Relaxed point defects in Zn2TiO4 (P4322)

Each is one defect in a periodic cell, named by the atoms that it adds and removes. Nearby atoms may have rearranged, and its site needn't be the most stable one. Unless it was free, the lattice is the bulk crystal's, which may come from another functional.

One O vacancy (O63Ti16Zn32, charge +2), loosely relaxed in HSE06:
111
Lattice="5.9994 5.9994 -8.38 5.9994 -5.9994 -8.38 -5.9994 5.9994 -8.38" pbc="T T T"
Zn 4.006 7.484 -21.674
Zn 6.006 4.555 -20.973
O 4.411 5.81 -20.918
O 4.406 3.086 -20.789
O 3.078 4.371 -18.987
Ti 4.581 3.028 -18.872
O 5.831 1.59 -18.834
O 5.846 4.394 -18.828
Zn 4.533 5.999 -18.847
O 3.072 1.568 -18.708
O 9.091 1.582 -18.699
O 3.088 7.599 -18.71
Zn 1.491 4.477 -17.81
Zn 1.518 10.474 -17.812
O 4.348 2.893 -16.892
O 7.621 0.157 -16.762
Ti 3.033 1.411 -16.834
Ti 9.012 1.444 -16.765
Zn 6.012 1.454 -16.761
O 4.411 6.172 -16.777
Ti 2.976 7.425 -16.764
O 4.383 0.144 -16.733
O 1.561 0.157 -16.737
O 10.477 0.214 -16.702
O 1.587 6.135 -16.742
O 1.514 2.852 -16.595
O 7.615 2.905 -16.607
O 1.592 8.897 -16.616
Zn 4.592 4.515 -15.792
O 2.805 1.58 -14.787
O 8.879 1.584 -14.807
O 2.889 7.591 -14.816
Zn 1.648 -0.108 -14.726
Zn 7.443 -0.001 -14.671
O 6.124 1.61 -14.676
Ti 7.419 3.011 -14.666
Ti 1.742 3.213 -14.711
O 0.188 4.302 -14.695
O 6.166 4.417 -14.662
O 0.131 7.617 -14.658
Ti 1.431 8.991 -14.664
O 0.195 10.45 -14.687
O 3.002 4.475 -14.559
Zn 1.407 6.047 -14.636
O 8.917 -1.604 -14.503
Zn 4.466 1.521 -13.606
Zn -1.536 7.514 -13.614
O 1.618 3.082 -12.797
O 7.615 3.068 -12.723
O 1.577 9.1 -12.715
Ti 8.953 -1.49 -12.563
Ti 2.992 -1.44 -12.559
Zn 5.986 -1.446 -12.58
O 4.386 -0.151 -12.574
O 1.587 -0.13 -12.635
O 7.617 -0.142 -12.561
Zn -0.004 4.478 -12.609
Zn 5.993 4.528 -12.566
O -1.583 5.83 -12.597
O 1.581 5.831 -12.587
O 4.39 5.853 -12.568
O 4.38 -2.9 -12.43
O -1.58 3.102 -12.419
O 4.382 3.108 -12.414
Ti 3.017 4.605 -12.443
Zn 1.521 1.522 -11.547
Zn 7.491 1.515 -11.495
Zn 1.504 7.515 -11.52
O 5.833 -4.398 -10.563
O 3.079 -1.599 -10.629
O -2.9 4.415 -10.622
O 3.078 4.428 -10.592
Ti 4.55 -2.988 -10.496
O 5.831 -1.597 -10.484
Zn 4.514 -0.005 -10.47
O -0.153 1.608 -10.5
O 5.834 1.588 -10.47
Ti 4.584 2.975 -10.454
O -0.147 4.403 -10.478
O 5.833 4.406 -10.47
Zn -1.441 5.99 -10.509
Zn 4.552 6.004 -10.451
Ti -1.42 3.012 -10.433
O 3.087 1.609 -10.329
Zn 1.527 -1.515 -9.412
Zn 1.492 4.486 -9.396
Zn 6.052 -4.52 -8.565
O 4.436 -3.108 -8.536
O -1.595 2.899 -8.524
O 4.398 2.92 -8.527
O 1.597 0.159 -8.388
O 4.401 0.151 -8.369
Ti 3.003 1.427 -8.381
Zn 0.01 1.461 -8.392
Zn 5.988 1.459 -8.368
O 1.589 2.905 -8.232
Zn 4.493 -1.535 -7.331
Zn -1.488 4.456 -7.327
Zn 4.495 4.502 -7.323
O 2.902 1.6 -6.437
Zn 1.482 0.008 -6.288
O 0.156 1.602 -6.275
Ti 1.434 2.994 -6.309
O 0.167 4.411 -6.281
O 2.911 -1.608 -6.136
O -3.052 4.354 -6.133
Zn -1.524 1.523 -5.25
O 1.594 3.097 -4.335
Ti 2.998 -1.418 -4.191
O 1.59 -0.169 -4.192
Zn 1.516 1.507 -3.185

One O vacancy (O63Ti16Zn32, charge +1, atomic moments summing to 0.5 μB), loosely relaxed in HSE06:
111
Lattice="5.9994 5.9994 -8.38 5.9994 -5.9994 -8.38 -5.9994 5.9994 -8.38" pbc="T T T"
Zn 4.444 7.5 -21.975
Zn 5.995 4.536 -20.954
O 4.408 5.834 -20.95
O 4.4 3.088 -20.791
O 3.083 4.391 -18.995
Ti 4.568 3.02 -18.859
Zn 4.527 6.008 -18.864
O 5.832 1.593 -18.848
O 5.838 4.398 -18.829
O 3.078 1.575 -18.704
O 9.087 1.591 -18.709
O 3.09 7.594 -18.699
Zn 1.5 4.484 -17.814
Zn 1.517 10.473 -17.813
O 4.363 2.892 -16.898
O 7.6 0.155 -16.761
Ti 3.012 1.391 -16.812
Ti 8.988 1.444 -16.771
Zn 5.999 1.466 -16.758
O 4.41 6.162 -16.763
Ti 2.994 7.425 -16.752
Zn -0.003 7.457 -16.75
O 4.39 0.143 -16.74
O 1.568 0.153 -16.75
O 10.432 0.185 -16.734
O 1.594 6.139 -16.741
O 1.533 2.87 -16.6
O 7.6 2.901 -16.612
O 1.591 8.899 -16.617
Zn 4.563 4.495 -15.763
O 2.835 1.585 -14.796
O 8.908 1.593 -14.811
O 2.897 7.603 -14.813
Zn 1.474 0.012 -14.671
Zn 7.459 -0.002 -14.666
O 6.142 1.598 -14.664
Ti 7.443 2.991 -14.652
Ti 1.664 3.165 -14.707
O 0.175 4.339 -14.688
O 6.169 4.403 -14.666
O 0.14 7.618 -14.657
Ti 1.428 9.02 -14.675
O 0.162 10.432 -14.681
Zn 1.421 6.045 -14.636
O 2.898 -1.593 -14.519
O 8.906 -1.601 -14.512
O 2.967 4.434 -14.542
Zn 4.472 1.516 -13.614
Zn -1.529 7.516 -13.613
Zn 4.474 7.516 -13.62
O 1.613 3.093 -12.759
O 7.599 3.085 -12.718
O 1.582 9.101 -12.72
Zn 5.989 -1.455 -12.573
Ti 2.989 -1.431 -12.572
Ti 8.981 -1.446 -12.577
O 4.39 -0.153 -12.577
O 7.596 -0.158 -12.562
O 1.579 -0.141 -12.59
Zn -0.008 4.483 -12.596
Zn 5.994 4.534 -12.576
O -1.587 5.831 -12.592
O 1.586 5.836 -12.582
O 4.394 5.846 -12.566
Ti 3.004 4.588 -12.457
O 4.388 -2.901 -12.429
O -1.588 3.079 -12.431
O 4.387 3.099 -12.416
Zn 1.52 1.525 -11.534
Zn 7.528 1.511 -11.523
Zn 1.504 7.521 -11.527
O 3.081 -1.596 -10.63
O -2.901 4.403 -10.626
O 3.078 4.418 -10.598
O 5.841 -4.396 -10.501
Ti 4.558 -3 -10.49
O 5.832 -1.596 -10.475
Zn 4.514 -0.009 -10.469
O -0.153 1.6 -10.489
O 5.849 1.586 -10.482
Ti -1.432 2.995 -10.463
Ti 4.594 2.967 -10.467
O -0.154 4.396 -10.475
O 5.837 4.401 -10.472
Zn -1.442 5.991 -10.504
Zn 4.561 6.004 -10.451
O 3.093 1.604 -10.329
Zn 1.524 -1.517 -9.419
Zn 1.49 4.479 -9.399
O 4.41 -3.099 -8.533
O -1.598 2.902 -8.527
O 4.402 2.912 -8.531
Zn 6.007 -4.515 -8.415
O 1.599 0.157 -8.388
O 4.404 0.156 -8.368
Ti 3 1.434 -8.376
Zn 0.006 1.463 -8.388
O 1.591 2.901 -8.228
Zn 4.489 -1.527 -7.333
Zn -1.518 4.462 -7.32
Zn 4.477 4.494 -7.334
O 2.903 1.597 -6.434
Zn 1.478 -0.002 -6.287
O 0.154 1.592 -6.272
Ti 1.423 2.991 -6.284
O 0.155 4.402 -6.287
O 2.912 -1.606 -6.137
O 1.597 3.094 -4.336
Ti 3.003 -1.433 -4.193
O 1.598 -0.166 -4.185
Zn 1.511 1.512 -3.162

One O vacancy (O63Ti16Zn32), relaxed in HSE06:
111
Lattice="5.9994 5.9994 -8.38 5.9994 -5.9994 -8.38 -5.9994 5.9994 -8.38" pbc="T T T"
Ti 3.033 4.573 -20.967
O 4.416 5.839 -20.969
Zn 6.003 4.471 -20.905
O 4.396 3.084 -20.79
O 3.086 4.394 -18.999
O 5.826 1.588 -18.856
Zn 4.54 5.997 -18.873
Ti 4.532 2.993 -18.812
O 5.832 4.387 -18.823
O 3.079 1.571 -18.693
O 9.075 1.604 -18.717
O 3.106 7.581 -18.71
Zn 1.506 4.483 -17.816
Zn 1.523 10.475 -17.824
O 4.375 2.891 -16.893
O 1.528 0.155 -16.792
O 7.565 0.152 -16.766
O 10.376 0.152 -16.771
Ti 2.918 1.326 -16.763
Ti 8.95 1.434 -16.806
O 1.604 6.145 -16.756
O 4.425 6.153 -16.767
O 4.37 0.132 -16.74
Zn 5.955 1.468 -16.742
Ti 3.017 7.417 -16.736
Zn 0.008 7.456 -16.739
O 1.54 2.887 -16.598
O 7.587 2.895 -16.619
O 1.606 8.907 -16.627
Zn -0.092 1.512 -16.512
Zn 4.572 4.484 -15.758
O 2.821 1.589 -14.798
O 8.92 1.591 -14.822
O 2.911 7.584 -14.821
Zn 7.473 -0.005 -14.662
O 6.146 1.593 -14.658
Ti 7.474 2.964 -14.65
Ti 1.662 3.171 -14.713
O 0.182 4.37 -14.686
O 6.183 4.393 -14.667
O 0.159 7.641 -14.664
Ti 1.454 9.103 -14.705
O 0.163 10.457 -14.685
Zn 1.426 6.074 -14.628
Zn 0.942 0.366 -14.463
O 2.973 4.441 -14.538
Zn -1.343 1.511 -13.769
Zn 4.455 1.513 -13.634
Zn -1.501 7.522 -13.618
Zn 4.476 7.52 -13.614
O 1.621 3.106 -12.748
O 7.604 3.08 -12.72
O 1.578 9.11 -12.724
Zn 6 -1.458 -12.57
Ti 2.997 -1.42 -12.61
O 7.599 -0.172 -12.569
O 1.572 -0.136 -12.593
O 4.4 -0.148 -12.588
Zn -0.002 4.486 -12.593
Zn 5.998 4.524 -12.595
Ti -2.987 4.562 -12.581
O -1.581 5.828 -12.595
O 1.594 5.844 -12.573
O 4.407 5.848 -12.554
O -1.582 3.053 -12.456
Ti 3.006 4.596 -12.452
O 4.405 -2.901 -12.426
O 4.392 3.094 -12.421
Zn 1.538 1.531 -11.529
Zn 7.548 1.497 -11.534
Zn 1.493 7.537 -11.536
O 3.088 -1.588 -10.644
O -2.896 4.388 -10.64
O 3.084 4.411 -10.599
O 5.84 -4.388 -10.491
Ti 4.585 -3.017 -10.488
O 5.837 -1.593 -10.47
Zn 4.506 -0.024 -10.468
O -0.137 1.59 -10.495
O 5.859 1.577 -10.489
Ti -1.437 2.964 -10.511
Ti 4.605 2.953 -10.481
O -0.157 4.386 -10.484
O 5.849 4.386 -10.487
Zn -1.447 5.984 -10.487
Zn 4.614 6.004 -10.435
O 3.104 1.599 -10.331
Zn 1.534 -1.523 -9.439
Zn 1.486 4.469 -9.405
O 4.402 -3.104 -8.522
O -1.587 2.889 -8.542
O 4.415 2.905 -8.538
O 1.61 0.153 -8.395
O 4.412 0.158 -8.369
Ti 3.001 1.438 -8.371
Zn 0.015 1.473 -8.393
O 1.602 2.895 -8.23
Zn 4.496 -1.52 -7.339
Zn -1.509 4.452 -7.339
Zn 4.473 4.482 -7.348
O 2.913 1.589 -6.433
Zn 1.478 -0.014 -6.294
O 0.159 1.582 -6.277
Ti 1.428 2.983 -6.257
O 0.165 4.394 -6.297
O 2.918 -1.608 -6.145
O -3.057 4.338 -6.124
O 2.913 4.393 -6.138
O 1.597 3.082 -4.34
O 1.608 -0.169 -4.183
Zn 1.516 1.509 -3.141

One interstitial Cl atom (ClO64Ti16Zn32, charge -1), loosely relaxed in r2SCAN:
113
Lattice="5.9994 5.9994 -8.38 5.9994 -5.9994 -8.38 -5.9994 5.9994 -8.38" pbc="T T T"
Zn 4.512 7.462 -21.977
O 7.608 3.086 -20.969
Zn 6.005 4.503 -20.903
Ti 3.042 4.569 -20.943
O 4.449 5.819 -20.914
O 4.459 3.043 -20.801
O 3.154 4.32 -19.016
O 5.862 1.518 -18.814
Ti 4.596 2.927 -18.839
O 5.878 4.358 -18.797
O 3.396 7.527 -18.839
O 3.094 1.545 -18.703
O 9.092 1.519 -18.683
Zn 4.603 5.93 -18.734
Zn 1.521 3.851 -18.164
O 1.355 8.199 -17.888
Zn 1.487 10.349 -17.883
Zn 7.526 4.439 -17.739
O 4.403 2.873 -16.883
Cl 1.536 5.724 -16.872
Ti 2.957 7.819 -16.892
O 1.605 0.08 -16.78
O 4.445 0.094 -16.739
O 7.599 0.114 -16.717
O 10.407 0.087 -16.731
Zn -0.002 1.347 -16.724
Ti 3.009 1.329 -16.709
Zn 6.004 1.429 -16.715
Ti 9.013 1.405 -16.682
O 4.403 6.217 -16.737
O 1.573 2.755 -16.607
O 7.597 2.851 -16.588
O 2.11 9.463 -16.214
Zn 4.438 4.536 -15.765
O 2.858 7.534 -14.851
O 2.922 1.525 -14.776
O 8.923 1.542 -14.76
Ti 1.418 2.986 -14.665
O 0.13 4.373 -14.656
O 6.126 4.371 -14.668
O 0.171 7.633 -14.721
Zn 1.486 -0.051 -14.643
Zn 7.466 -0.032 -14.621
O 0.164 1.529 -14.639
O 6.154 1.542 -14.624
Ti 7.413 2.982 -14.617
O 0.159 10.4 -14.594
O 8.927 -1.616 -14.5
O 2.886 4.375 -14.537
Zn 1.447 6.043 -14.537
Ti 1.54 9.035 -14.544
O 3.037 -1.541 -14.307
Zn 4.442 7.496 -13.667
Zn 4.498 1.464 -13.561
Zn -1.49 7.512 -13.639
O 1.58 3.085 -12.732
O 7.616 3.057 -12.693
Zn 5.987 -1.477 -12.586
Ti -2.978 4.533 -12.558
Zn 5.977 4.539 -12.583
Zn 0.013 4.561 -12.574
Ti 3.013 4.553 -12.598
O -1.59 5.848 -12.604
O 1.57 5.866 -12.564
O 4.39 5.861 -12.589
O 1.574 -0.165 -12.506
O 4.414 -0.195 -12.522
O 7.626 -0.168 -12.504
O -1.519 3.087 -12.49
O 4.347 3.131 -12.523
O 4.368 -2.997 -12.396
Ti 2.997 -1.41 -12.44
Zn 1.555 1.527 -11.576
Zn 1.515 7.478 -11.467
Zn 7.511 1.511 -11.387
O 5.535 1.493 -10.891
O -2.863 4.376 -10.655
O 3.045 4.395 -10.653
O 5.842 -1.717 -10.553
Ti -1.287 2.918 -10.583
Ti 4.517 2.936 -10.552
O 5.877 -4.483 -10.456
Ti 4.53 -3.131 -10.498
O 3.138 -1.624 -10.488
O 0 1.581 -10.453
O -0.089 4.428 -10.508
O 5.81 4.385 -10.536
Zn -1.463 5.934 -10.457
Zn 4.593 -0.131 -10.367
Zn 4.509 5.924 -10.447
O 3.002 1.612 -10.286
Zn 1.524 4.47 -9.407
O 4.411 2.915 -8.552
O -1.482 2.953 -8.57
O 4.426 -3.157 -8.493
O 4.423 0.165 -8.362
Ti 2.952 1.444 -8.401
O 1.595 0.115 -8.339
Zn -0.018 1.418 -8.336
Zn 5.905 1.596 -8.326
O 1.59 2.902 -8.199
Zn 4.477 -1.541 -7.349
Zn 4.517 4.438 -7.294
Zn -1.529 4.463 -7.278
O 2.912 1.582 -6.408
Zn 1.473 -0.037 -6.279
O 2.9 -1.63 -6.162
O 0.155 1.57 -6.243
Ti 1.456 2.957 -6.232
O 0.161 4.382 -6.244
O 1.612 3.054 -4.284
O 1.588 -0.194 -4.211
Zn 1.534 1.429 -3.156

One interstitial Cl atom (ClO64Ti16Zn32, charge +1), loosely relaxed in r2SCAN:
113
Lattice="5.9994 5.9994 -8.38 5.9994 -5.9994 -8.38 -5.9994 5.9994 -8.38" pbc="T T T"
Zn 5.955 4.55 -20.998
O 4.406 5.871 -21.007
O 4.407 3.072 -20.833
O 3.249 4.462 -19.034
O 5.841 1.55 -18.866
Ti 4.62 2.987 -18.903
O 5.892 4.404 -18.885
Zn 4.646 6.047 -18.934
O 8.92 1.507 -18.734
O 3.083 1.644 -18.69
O 3.115 7.604 -18.693
Zn 7.48 4.456 -17.758
Zn 2.66 4.81 -17.245
O 4.501 2.931 -16.891
O 10.332 0.103 -16.758
O 1.554 0.257 -16.829
O 4.324 6.065 -16.757
O 4.422 0.149 -16.745
O 7.527 0.119 -16.708
Ti 8.942 1.41 -16.684
Ti 3.048 1.456 -16.74
Zn 6.002 1.463 -16.744
Ti 2.989 7.631 -16.741
O 7.543 2.893 -16.562
O 1.617 6.297 -16.628
O 1.604 8.98 -16.642
O 1.927 3.071 -16.478
Zn 4.615 4.446 -15.591
O 2.896 1.538 -14.769
O 0.125 1.636 -14.792
O 8.901 1.568 -14.771
O 2.907 7.685 -14.778
Zn 1.429 0.023 -14.723
O 0.16 4.398 -14.68
O 0.109 7.612 -14.682
Ti 1.388 9.006 -14.668
O 0.129 10.449 -14.713
O 2.865 -1.545 -14.553
Zn 7.425 -0.027 -14.638
O 6.141 1.584 -14.596
Ti 1.452 2.999 -14.605
Ti 7.438 2.964 -14.596
O 6.205 4.422 -14.56
Zn 1.452 6.03 -14.63
O 2.966 4.419 -14.483
Zn -1.481 1.527 -13.641
Zn 4.46 1.52 -13.593
Zn -1.535 7.499 -13.614
Zn 4.477 7.469 -13.641
O 7.569 -2.905 -12.681
O 1.588 3.086 -12.69
O 7.622 3.08 -12.651
O 1.519 9.104 -12.743
Zn 5.94 -1.463 -12.649
Ti 2.923 -1.389 -12.625
Ti 8.973 -1.431 -12.552
O 4.352 -0.151 -12.578
O 1.527 -0.115 -12.599
Ti -2.998 4.579 -12.564
Zn -0.004 4.556 -12.582
Ti 3.023 4.557 -12.551
O 1.579 5.84 -12.601
O 4.411 5.836 -12.557
O -1.577 5.851 -12.559
O 4.287 -2.943 -12.495
O 7.564 -0.165 -12.543
Zn 6.027 4.548 -12.498
O -1.553 3.08 -12.425
O 4.407 3.083 -12.403
Zn 1.41 7.499 -11.617
Zn 1.515 1.515 -11.514
Zn 7.52 1.488 -11.479
O 2.967 -1.64 -10.661
O 5.552 -1.578 -10.685
Ti 4.229 -3.176 -10.609
O -2.874 4.413 -10.588
O 3.082 4.39 -10.588
Zn 4.388 0.031 -10.493
O 5.835 1.549 -10.461
Ti -1.402 3.019 -10.505
O -0.13 4.415 -10.471
Zn -1.476 5.997 -10.462
O -0.118 1.599 -10.441
Ti 4.577 2.969 -10.45
O 5.859 4.38 -10.445
Zn 4.49 5.908 -10.437
O 3.066 1.585 -10.326
Cl 6.631 -2.12 -9.506
Zn 1.511 4.471 -9.396
Zn -4.469 4.553 -9.441
O 4.252 -3.147 -8.579
O -1.537 2.91 -8.49
O 4.401 2.866 -8.503
Zn 5.891 -4.598 -8.445
O 1.557 0.129 -8.359
O 4.364 0.101 -8.387
Zn -0.033 1.408 -8.351
Ti 2.968 1.416 -8.362
Zn 5.957 1.382 -8.379
O 1.587 2.89 -8.215
Zn 4.49 -1.58 -7.365
Zn 4.442 4.441 -7.324
Zn -1.529 4.495 -7.317
O 2.892 1.569 -6.407
O 0.142 1.555 -6.277
Ti 1.427 2.975 -6.266
O 0.12 4.385 -6.274
Zn 1.496 -0.004 -6.246
O 2.935 -1.613 -6.115
O 2.881 4.388 -6.133
O 1.612 -0.135 -4.129
Zn 1.456 1.548 -3.068
O -0.312 1.524 -2.159

One interstitial Cl atom (ClO64Ti16Zn32, charge +3), loosely relaxed in r2SCAN:
113
Lattice="5.9994 5.9994 -8.38 5.9994 -5.9994 -8.38 -5.9994 5.9994 -8.38" pbc="T T T"
Zn 4.391 7.467 -21.945
Zn 5.971 4.537 -20.909
O 4.38 5.81 -20.905
O 4.408 3.038 -20.839
Ti 4.51 2.92 -19.022
O 3.073 4.332 -18.975
O 5.83 1.566 -18.802
O 5.757 4.358 -18.766
Zn 4.566 6.006 -18.829
O 9.078 1.54 -18.735
O 3.072 1.555 -18.698
O 3.112 7.554 -18.72
Zn 1.497 10.38 -17.89
Zn 1.465 4.449 -17.814
Zn 7.453 4.47 -17.764
O 4.379 0.11 -16.776
O 7.58 0.107 -16.755
Ti 2.849 1.196 -16.786
Zn 6.021 1.352 -16.755
Ti 8.971 1.417 -16.763
O 1.63 6.119 -16.755
Ti 2.949 7.522 -16.803
O 10.368 0.108 -16.743
O 4.345 2.735 -16.711
O 1.515 2.786 -16.663
O 4.504 6.388 -16.696
Zn -0.005 7.432 -16.743
O 7.57 2.866 -16.619
O 1.567 8.902 -16.622
Cl 3.833 4.146 -16.17
Zn 5.107 5.852 -14.926
O 2.806 1.454 -14.834
O 8.878 1.542 -14.8
O 2.996 4.141 -14.809
O 2.871 7.586 -14.8
Zn 7.445 -0.032 -14.668
O 0.033 1.493 -14.668
O 6.115 1.563 -14.664
Ti 1.269 2.833 -14.726
Ti 7.429 2.936 -14.664
O 0.193 4.381 -14.717
Zn 1.387 6.031 -14.684
O 0.117 7.581 -14.687
Zn 1.39 -0.083 -14.641
O 6.322 4.439 -14.604
Ti 1.404 8.998 -14.619
O 0.096 10.371 -14.633
O 2.875 -1.612 -14.486
O 8.875 -1.609 -14.49
Zn 4.423 1.495 -13.661
Zn -1.518 7.458 -13.648
O 4.41 5.776 -12.962
O 1.663 3.102 -12.819
O 7.635 3.055 -12.697
O 1.643 5.819 -12.681
O 1.551 9.071 -12.678
Zn 5.948 -1.424 -12.554
Ti -2.952 4.507 -12.594
Zn 0.022 4.532 -12.608
O -1.545 5.83 -12.578
Ti 2.943 -1.396 -12.515
Ti 8.927 -1.414 -12.548
O 7.546 -0.157 -12.544
O 1.519 -0.147 -12.543
O 4.349 -0.114 -12.527
O 4.402 3.073 -12.452
Ti 3.029 4.502 -12.495
Zn 6.089 4.517 -12.531
O 4.387 -2.814 -12.387
O -1.547 3.074 -12.446
Zn 1.513 1.541 -11.564
Zn 7.543 1.506 -11.523
Zn 1.495 7.465 -11.526
O 3.103 4.49 -10.664
O 3.04 -1.604 -10.574
O -2.896 4.382 -10.629
O 5.795 -4.452 -10.534
O 5.814 -1.599 -10.452
Zn 4.508 -0.019 -10.45
O -0.132 1.597 -10.517
O 5.878 1.572 -10.466
Ti 4.613 2.928 -10.487
Ti -1.411 3.027 -10.478
O -0.096 4.404 -10.519
O 5.83 4.419 -10.535
Zn -1.454 5.958 -10.499
Ti 4.526 -2.997 -10.442
O 3.073 1.644 -10.357
Zn 4.542 5.973 -10.408
Zn 1.519 4.48 -9.421
O 4.407 2.923 -8.557
O -1.608 2.997 -8.559
O 4.394 -3.127 -8.517
Zn 0.092 1.626 -8.493
Zn 5.927 -4.606 -8.433
O 1.594 0.166 -8.374
O 4.401 0.16 -8.387
Ti 2.992 1.463 -8.403
O -4.538 6.005 -8.412
O 1.596 2.935 -8.226
Zn 4.512 -1.527 -7.38
Zn -1.544 4.473 -7.281
Zn 4.443 4.455 -7.306
O 2.917 1.616 -6.429
Zn 1.779 -0.034 -6.28
O 0.121 4.398 -6.25
O 0.102 1.577 -6.23
Ti 1.404 2.984 -6.225
O 3.004 -1.657 -6.15
Zn -1.681 1.71 -5.125
O 1.573 3.077 -4.303
O 1.656 -0.163 -4.195
Zn 1.483 1.482 -3.155

One interstitial Cl atom (ClO64Ti16Zn32, atomic moments summing to 0.9 μB), loosely relaxed in r2SCAN:
113
Lattice="5.9994 5.9994 -8.38 5.9994 -5.9994 -8.38 -5.9994 5.9994 -8.38" pbc="T T T"
Zn 4.501 7.461 -22.015
O 7.601 3.089 -21.014
Ti 3.03 4.556 -20.98
Zn 5.999 4.536 -20.911
O 4.432 5.822 -20.943
O 4.464 3.06 -20.822
O 3.141 4.328 -19.039
Ti 4.594 2.939 -18.864
O 5.856 1.522 -18.838
O 5.854 4.369 -18.813
Zn 4.521 5.94 -18.77
O 3.237 7.568 -18.793
O 9.083 1.527 -18.7
O 3.084 1.556 -18.715
Zn 1.516 3.874 -18.163
Zn 1.508 10.463 -17.862
Zn 7.505 4.426 -17.764
O 1.297 8.414 -17.413
O 4.398 2.876 -16.897
Cl 1.505 5.786 -16.925
O 1.592 0.121 -16.77
O 4.433 0.098 -16.759
O 4.383 6.204 -16.75
Ti 3.059 7.797 -16.815
O 7.587 0.101 -16.742
O 10.403 0.089 -16.75
Zn -0.011 1.359 -16.727
Ti 3.022 1.365 -16.728
Zn 6 1.429 -16.738
Ti 8.997 1.394 -16.708
O 1.572 2.781 -16.606
O 7.589 2.846 -16.606
O 2.375 9.59 -16.218
Zn 4.44 4.519 -15.763
O 2.931 1.543 -14.786
O 8.908 1.538 -14.785
O 2.863 7.538 -14.849
Zn 7.45 -0.051 -14.654
Ti 1.43 2.981 -14.671
O 0.146 4.386 -14.654
O 6.125 4.364 -14.684
O 0.187 10.378 -14.675
Zn 1.512 -0.03 -14.642
O 0.17 1.532 -14.64
O 6.148 1.533 -14.645
Ti 7.41 2.969 -14.637
O 0.195 7.622 -14.617
O 2.898 4.374 -14.527
Zn 1.497 6.017 -14.536
Ti 1.527 9.046 -14.53
O 3.04 -1.513 -14.297
Zn 4.496 1.468 -13.585
Zn -1.523 7.501 -13.615
Zn 4.457 7.484 -13.629
O 1.595 3.07 -12.722
O 7.597 3.054 -12.702
Zn 5.98 -1.477 -12.594
Ti -2.996 4.528 -12.566
Ti 3.01 4.513 -12.565
Zn 5.977 4.528 -12.595
Zn 0.004 4.559 -12.594
O -1.599 5.835 -12.596
O 4.396 5.834 -12.581
O 1.564 -0.175 -12.516
O 7.614 -0.186 -12.543
O 4.427 -0.148 -12.47
O -1.547 3.068 -12.498
O 4.389 3.085 -12.469
O 1.592 5.838 -12.544
O 4.355 -2.976 -12.404
Ti 3.02 -1.392 -12.429
Zn 1.561 1.507 -11.556
Zn 7.549 1.493 -11.461
Zn 1.513 7.471 -11.488
O 5.745 1.517 -10.682
O -2.871 4.371 -10.651
O 5.834 -1.711 -10.561
Ti -1.305 2.924 -10.604
O 3.076 4.368 -10.629
O 5.869 -4.478 -10.472
Ti 4.531 -3.121 -10.484
O 3.125 -1.629 -10.499
O -0.073 1.536 -10.521
Ti 4.588 2.934 -10.515
O -0.101 4.4 -10.527
O 5.833 4.386 -10.513
Zn -1.467 5.936 -10.468
Zn 4.515 5.933 -10.462
Zn 4.616 -0.094 -10.363
O 3.069 1.571 -10.318
Zn 1.523 4.454 -9.424
O -1.388 2.903 -8.584
O 4.426 -3.163 -8.5
O 4.378 2.901 -8.532
O 1.574 0.103 -8.368
Zn -0.004 1.377 -8.369
Ti 2.926 1.439 -8.419
O 4.379 0.127 -8.342
Zn 5.787 1.52 -8.168
O 1.579 2.877 -8.23
Zn 4.478 -1.569 -7.334
Zn 4.494 4.448 -7.318
Zn -1.542 4.456 -7.313
O 2.906 1.567 -6.423
Zn 1.475 -0.051 -6.294
O 0.146 1.548 -6.251
O 0.141 4.367 -6.256
O 2.895 -1.64 -6.161
Ti 1.429 2.938 -6.248
O 2.915 4.371 -6.148
O 1.614 3.042 -4.31
O 1.582 -0.198 -4.214
Zn 1.522 1.431 -3.163
